Relaxed structures from a DFT study of these cases, among others:
- the removal of one surface atom as Cu(g) on bare Cu(100)
- the removal of one surface atom as CuI(g) on initially bare Cu(100), after adsorbing 1.0 I per nm²
- the reaction 1/2 I2(g) → I(surface) on initially bare Cu(100), after adsorbing 1.0 I per nm²
- the reaction I(g) → I(surface) on initially bare Cu(100), after adsorbing 1.0 I per nm²
- the reaction HI(g) → I(surface) + 1/2 H2(g) on initially bare Cu(100), after adsorbing 1.0 I per nm²
- the removal of one surface atom as Cu(g) on initially bare Cu(100), after adsorbing 1.0 I per nm²
- the removal of one surface atom as CuI2(g) on initially bare Cu(100), after adsorbing 3.9 I per nm²
- the removal of one surface atom as CuI(g) on initially bare Cu(100), after adsorbing 3.9 I per nm²

They can include metastable forms and reference structures, such as a clean host or a free molecule. Learned potentials proposed many of the starting structures, and made any amorphous part.

A coverage's candidates (Cu80I), relaxed in r2SCAN+rVV10 with the first 32 atoms held:
81
Lattice="10.07 0 0 0 10.07 0 0 0 27" pbc="T T F"
Cu 1.259 1.259 2
Cu 3.776 1.259 2
Cu 6.294 1.259 2
Cu 8.811 1.259 2
Cu 1.259 3.776 2
Cu 3.776 3.776 2
Cu 6.294 3.776 2
Cu 8.811 3.776 2
Cu 1.259 6.294 2
Cu 3.776 6.294 2
Cu 6.294 6.294 2
Cu 8.811 6.294 2
Cu 1.259 8.811 2
Cu 3.776 8.811 2
Cu 6.294 8.811 2
Cu 8.811 8.811 2
Cu 0 0 3.78
Cu 2.518 0 3.78
Cu 5.035 0 3.78
Cu 7.552 0 3.78
Cu 0 2.518 3.78
Cu 2.518 2.518 3.78
Cu 5.035 2.518 3.78
Cu 7.552 2.518 3.78
Cu 0 5.035 3.78
Cu 2.518 5.035 3.78
Cu 5.035 5.035 3.78
Cu 7.552 5.035 3.78
Cu 0 7.552 3.78
Cu 2.518 7.552 3.78
Cu 5.035 7.552 3.78
Cu 7.552 7.552 3.78
Cu 1.259 1.257 5.564
Cu 3.776 1.257 5.564
Cu 6.29 1.254 5.568
Cu 8.816 1.254 5.568
Cu 1.259 3.778 5.564
Cu 3.776 3.778 5.564
Cu 6.29 3.78 5.568
Cu 8.816 3.78 5.568
Cu 1.259 6.294 5.562
Cu 3.776 6.294 5.562
Cu 6.292 6.294 5.564
Cu 8.813 6.294 5.564
Cu 1.259 8.811 5.562
Cu 3.776 8.811 5.562
Cu 6.292 8.811 5.564
Cu 8.813 8.811 5.564
Cu 7.553 0.005 7.344
Cu 2.518 2.517 7.338
Cu 5.04 2.517 7.344
Cu 10.065 2.518 7.344
Cu 7.553 5.029 7.344
Cu 2.518 7.552 7.345
Cu 7.553 7.552 7.337
Cu 7.552 2.517 7.354
Cu 0.014 5.049 7.367
Cu 2.518 5.05 7.361
Cu 5.021 5.049 7.367
Cu 0.015 7.552 7.36
Cu 5.02 7.552 7.36
Cu 0.014 10.056 7.367
Cu 2.518 10.055 7.36
Cu 5.021 10.055 7.367
Cu 1.26 1.275 9.071
Cu 3.775 1.274 9.071
Cu 6.291 1.256 9.079
Cu 8.814 1.256 9.079
Cu 1.26 3.76 9.07
Cu 3.775 3.759 9.07
Cu 6.291 3.779 9.079
Cu 8.814 3.779 9.079
Cu 1.23 6.266 9.141
Cu 3.805 6.264 9.141
Cu 6.31 6.295 9.07
Cu 8.795 6.295 9.07
Cu 1.231 8.841 9.14
Cu 3.805 8.839 9.14
Cu 6.31 8.81 9.07
Cu 8.796 8.81 9.07
I 2.518 7.552 11.149

A coverage's candidates (Cu80I4), relaxed in r2SCAN+rVV10 with the first 32 atoms held:
84
Lattice="10.07 0 0 0 10.07 0 0 0 27" pbc="T T F"
Cu 1.259 1.259 2
Cu 3.776 1.259 2
Cu 6.294 1.259 2
Cu 8.811 1.259 2
Cu 1.259 3.776 2
Cu 3.776 3.776 2
Cu 6.294 3.776 2
Cu 8.811 3.776 2
Cu 1.259 6.294 2
Cu 3.776 6.294 2
Cu 6.294 6.294 2
Cu 8.811 6.294 2
Cu 1.259 8.811 2
Cu 3.776 8.811 2
Cu 6.294 8.811 2
Cu 8.811 8.811 2
Cu 0 0 3.78
Cu 2.518 0 3.78
Cu 5.035 0 3.78
Cu 7.552 0 3.78
Cu 0 2.518 3.78
Cu 2.518 2.518 3.78
Cu 5.035 2.518 3.78
Cu 7.552 2.518 3.78
Cu 0 5.035 3.78
Cu 2.518 5.035 3.78
Cu 5.035 5.035 3.78
Cu 7.552 5.035 3.78
Cu 0 7.552 3.78
Cu 2.518 7.552 3.78
Cu 5.035 7.552 3.78
Cu 7.552 7.552 3.78
Cu 1.264 1.264 5.561
Cu 3.771 1.264 5.561
Cu 6.299 1.264 5.561
Cu 8.806 1.264 5.561
Cu 1.264 3.771 5.561
Cu 3.771 3.771 5.561
Cu 6.299 3.771 5.561
Cu 8.806 3.771 5.561
Cu 1.264 6.299 5.561
Cu 3.771 6.299 5.561
Cu 6.299 6.299 5.561
Cu 8.806 6.299 5.561
Cu 1.264 8.806 5.561
Cu 3.771 8.806 5.561
Cu 6.299 8.806 5.561
Cu 8.806 8.806 5.561
Cu 0 0 7.316
Cu 2.518 0 7.344
Cu 5.035 0 7.316
Cu 7.553 0 7.344
Cu 0 2.517 7.344
Cu 5.035 2.518 7.344
Cu 0 5.035 7.316
Cu 2.518 5.035 7.344
Cu 5.035 5.035 7.316
Cu 7.553 5.035 7.344
Cu 0 7.552 7.344
Cu 5.035 7.552 7.344
Cu 2.518 2.518 7.401
Cu 7.552 2.518 7.4
Cu 2.518 7.552 7.4
Cu 7.553 7.553 7.4
Cu 1.268 1.269 9.11
Cu 3.765 1.269 9.11
Cu 6.304 1.269 9.11
Cu 8.8 1.27 9.11
Cu 1.27 3.765 9.111
Cu 3.766 3.766 9.111
Cu 6.305 3.765 9.111
Cu 8.802 3.766 9.11
Cu 1.269 6.304 9.11
Cu 3.766 6.304 9.11
Cu 6.304 6.304 9.11
Cu 8.8 6.304 9.11
Cu 1.27 8.8 9.111
Cu 3.767 8.801 9.111
Cu 6.305 8.8 9.111
Cu 8.801 8.801 9.111
I 0 0 11.137
I 5.035 0 11.137
I 0 5.035 11.137
I 5.035 5.035 11.137

A coverage's candidates (Cu80I8), relaxed in r2SCAN+rVV10 with the first 32 atoms held:
88
Lattice="10.07 0 0 0 10.07 0 0 0 27" pbc="T T F"
Cu 1.259 1.259 2
Cu 3.776 1.259 2
Cu 6.294 1.259 2
Cu 8.811 1.259 2
Cu 1.259 3.776 2
Cu 3.776 3.776 2
Cu 6.294 3.776 2
Cu 8.811 3.776 2
Cu 1.259 6.294 2
Cu 3.776 6.294 2
Cu 6.294 6.294 2
Cu 8.811 6.294 2
Cu 1.259 8.811 2
Cu 3.776 8.811 2
Cu 6.294 8.811 2
Cu 8.811 8.811 2
Cu 0 0 3.78
Cu 2.518 0 3.78
Cu 5.035 0 3.78
Cu 7.552 0 3.78
Cu 0 2.518 3.78
Cu 2.518 2.518 3.78
Cu 5.035 2.518 3.78
Cu 7.552 2.518 3.78
Cu 0 5.035 3.78
Cu 2.518 5.035 3.78
Cu 5.035 5.035 3.78
Cu 7.552 5.035 3.78
Cu 0 7.552 3.78
Cu 2.518 7.552 3.78
Cu 5.035 7.552 3.78
Cu 7.552 7.552 3.78
Cu 1.273 1.264 5.552
Cu 3.779 1.258 5.581
Cu 6.274 1.264 5.558
Cu 8.792 1.273 5.552
Cu 1.276 3.783 5.561
Cu 3.797 3.787 5.555
Cu 6.287 3.782 5.577
Cu 8.803 3.791 5.557
Cu 1.276 6.287 5.561
Cu 3.797 6.283 5.555
Cu 6.287 6.287 5.577
Cu 8.803 6.279 5.558
Cu 1.273 8.805 5.552
Cu 3.779 8.811 5.581
Cu 6.274 8.805 5.557
Cu 8.792 8.797 5.551
Cu 10.044 -0.001 7.239
Cu 7.503 0 7.31
Cu 0.012 2.543 7.282
Cu 2.545 2.528 7.34
Cu 7.535 2.533 7.347
Cu 0.013 7.527 7.282
Cu 2.545 7.541 7.34
Cu 7.535 7.537 7.346
Cu 2.511 0 7.356
Cu 5.025 -0.001 7.382
Cu 5.037 2.531 7.397
Cu 0.013 5.034 7.364
Cu 2.559 5.035 7.35
Cu 5.036 5.034 7.414
Cu 7.55 5.034 7.372
Cu 5.037 7.538 7.397
Cu 8.849 1.267 8.973
Cu 8.847 8.802 8.974
Cu 3.751 1.306 9.134
Cu 1.267 3.767 9.059
Cu 1.268 6.303 9.06
Cu 8.865 6.281 9.146
Cu 3.752 8.763 9.134
Cu 6.295 1.261 9.172
Cu 3.768 3.763 9.222
Cu 6.336 3.777 9.192
Cu 8.864 3.79 9.151
Cu 3.768 6.306 9.221
Cu 6.335 6.292 9.19
Cu 6.295 8.808 9.172
I 1.01 10.068 9.678
Cu 0.214 5.035 10.941
Cu 7.792 5.047 11.008
I 4.653 0 11.197
I 7.899 2.071 11.182
I 7.899 8.002 11.186
I 5.213 5.034 11.326
I 2.061 3.051 11.373
I 2.061 7.018 11.374
I 9.084 5.033 13.249

A coverage's candidates (Cu80I12), relaxed in r2SCAN+rVV10 with the first 32 atoms held:
92
Lattice="10.07 0 0 0 10.07 0 0 0 27" pbc="T T F"
Cu 1.259 1.259 2
Cu 3.776 1.259 2
Cu 6.294 1.259 2
Cu 8.811 1.259 2
Cu 1.259 3.776 2
Cu 3.776 3.776 2
Cu 6.294 3.776 2
Cu 8.811 3.776 2
Cu 1.259 6.294 2
Cu 3.776 6.294 2
Cu 6.294 6.294 2
Cu 8.811 6.294 2
Cu 1.259 8.811 2
Cu 3.776 8.811 2
Cu 6.294 8.811 2
Cu 8.811 8.811 2
Cu 0 0 3.78
Cu 2.518 0 3.78
Cu 5.035 0 3.78
Cu 7.552 0 3.78
Cu 0 2.518 3.78
Cu 2.518 2.518 3.78
Cu 5.035 2.518 3.78
Cu 7.552 2.518 3.78
Cu 0 5.035 3.78
Cu 2.518 5.035 3.78
Cu 5.035 5.035 3.78
Cu 7.552 5.035 3.78
Cu 0 7.552 3.78
Cu 2.518 7.552 3.78
Cu 5.035 7.552 3.78
Cu 7.552 7.552 3.78
Cu 3.785 1.253 5.549
Cu 3.776 6.297 5.546
Cu 6.284 8.799 5.543
Cu 1.256 1.259 5.563
Cu 6.299 1.26 5.566
Cu 8.809 1.258 5.555
Cu 1.256 3.784 5.566
Cu 3.776 3.789 5.56
Cu 6.299 3.779 5.586
Cu 8.812 3.769 5.582
Cu 1.269 6.299 5.567
Cu 6.279 6.292 5.565
Cu 8.807 6.294 5.566
Cu 1.266 8.809 5.573
Cu 3.771 8.799 5.558
Cu 8.82 8.82 5.57
Cu 0.018 0.007 7.346
Cu 0.012 2.529 7.332
Cu 2.531 2.527 7.288
Cu 10.068 5.039 7.317
Cu 7.55 7.555 7.32
Cu 5.028 10.056 7.312
Cu 7.542 10.058 7.314
Cu 2.521 0.001 7.352
Cu 5.036 2.525 7.355
Cu 7.556 2.519 7.36
Cu 2.518 5.047 7.356
Cu 5.003 5.043 7.368
Cu 7.554 5.024 7.358
Cu 2.531 7.539 7.376
Cu 5.008 7.53 7.367
Cu 0.012 7.563 7.367
Cu 6.254 8.77 9.037
Cu 3.814 1.246 9.091
Cu 6.268 1.179 9.138
Cu 1.346 1.389 9.111
Cu 3.685 3.785 9.138
Cu 6.241 3.808 9.102
Cu 1.281 6.226 9.142
Cu 6.281 6.319 9.13
Cu 8.819 6.321 9.062
Cu 1.298 8.803 9.118
Cu 8.746 8.873 9.146
Cu 3.792 6.31 9.217
Cu 3.802 8.8 9.171
I 8.839 1.493 9.713
I 1.385 3.897 10.445
I 7.657 5.014 10.927
I 2.505 0.085 11.109
I 5.114 2.544 11.076
I -0.001 7.652 11.061
I 6.476 9.019 11.472
I 3.826 6.403 11.823
Cu 2.352 4.622 12.89
I 9.14 1.227 13.641
Cu 0.806 2.968 13.909
Cu 8.55 3.669 14.028
I 0.234 5.519 14.206
I 3.229 2.625 14.269
I 6.357 4.564 14.612
